Relaxed point defects in VIr2 (P4/mmm)

Each is one defect in a periodic cell, named by the atoms that it adds and removes. Nearby atoms may have rearranged, and its site needn't be the most stable one. Unless it was free, the lattice is the bulk crystal's, which may come from another functional.

One Ir vacancy (Ir63V32), relaxed in r2SCAN:
95
Lattice="7.6361 -7.6405 0 -3.818 -3.8203 11.3328 -15.2722 -15.281 22.6655" pbc="T T T"
Ir 5.726 -7.647 1.872
Ir 3.82 -5.729 1.863
Ir 1.91 -3.82 1.866
Ir -0.006 -1.914 1.87
V 3.816 -7.638 3.753
Ir 1.909 -5.73 3.764
V 0.002 -3.822 3.753
Ir -1.909 -1.91 3.775
Ir 3.819 -9.551 5.664
Ir 1.908 -7.641 5.658
Ir 0 -5.732 5.658
Ir -1.91 -3.82 5.664
Ir 1.91 -9.564 7.556
V -0.005 -7.645 7.579
Ir -1.923 -5.73 7.556
V -3.817 -3.819 7.582
Ir 1.91 -11.457 9.474
Ir 0.005 -9.552 9.484
Ir -1.91 -7.636 9.48
Ir -3.815 -5.731 9.477
V 0.008 -11.466 11.339
V 3.794 -11.48 11.327
V -1.909 -9.551 11.339
V -7.612 -7.622 11.327
V -3.826 -7.635 11.339
V -5.727 -5.73 11.325
Ir -1.91 -15.29 13.206
Ir -3.826 -13.367 13.198
Ir 0.006 -13.367 13.203
Ir -5.726 -11.468 13.201
Ir -1.91 -11.461 13.198
Ir -7.647 -9.552 13.207
Ir -3.82 -9.552 13.196
Ir -5.726 -7.634 13.205
V -3.793 -15.305 15.08
Ir -5.727 -13.371 15.108
Ir -1.912 -13.395 15.1
V -3.817 -11.459 15.085
V -7.661 -11.437 15.08
Ir -5.751 -9.554 15.1
V -7.661 -7.664 15.081
Ir -3.799 -17.19 16.985
Ir -5.726 -15.278 17.005
Ir -1.91 -15.299 16.986
Ir -7.633 -13.37 17.005
Ir -3.821 -13.372 17.005
Ir -5.728 -11.464 17.005
Ir -9.544 -11.443 16.985
Ir -7.655 -9.552 16.985
Ir -5.713 -17.192 18.889
V -7.631 -15.276 18.912
V -3.821 -15.278 18.913
Ir -9.546 -13.357 18.889
Ir -5.727 -13.371 18.913
V -11.456 -11.462 18.915
V -7.634 -11.463 18.913
Ir -9.545 -9.551 18.881
Ir -5.726 -19.101 20.802
Ir -7.63 -17.191 20.787
Ir -3.821 -17.19 20.81
Ir -9.546 -15.275 20.785
Ir -5.726 -15.286 20.812
Ir -11.453 -13.37 20.802
Ir -7.641 -13.37 20.817
Ir -9.546 -11.464 20.806
V -9.473 -21.009 22.699
V -11.445 -19.094 22.667
V -7.662 -19.08 22.654
V -5.73 -17.254 22.698
V -9.545 -17.191 22.652
V -13.361 -17.128 22.698
V -11.429 -15.302 22.654
V -7.645 -15.288 22.667
V -13.363 -13.371 22.703
V -9.617 -13.373 22.699
Ir -7.625 -21.01 24.539
Ir -9.546 -19.094 24.533
Ir -11.447 -17.195 24.531
Ir -13.362 -15.272 24.538
Ir -9.521 -21.009 26.433
V -11.456 -19.103 26.418
Ir -13.36 -17.168 26.433
V -15.247 -15.257 26.414
Ir -9.544 -22.922 28.33
Ir -11.454 -21.01 28.324
Ir -13.362 -19.101 28.324
Ir -15.273 -17.191 28.33
V -11.449 -22.926 30.247
Ir -13.363 -21.011 30.222
V -15.277 -19.097 30.248
Ir -17.181 -17.191 30.228
Ir -11.455 -24.833 32.135
Ir -13.363 -22.927 32.117
Ir -15.278 -21.012 32.12
Ir -17.183 -19.102 32.134
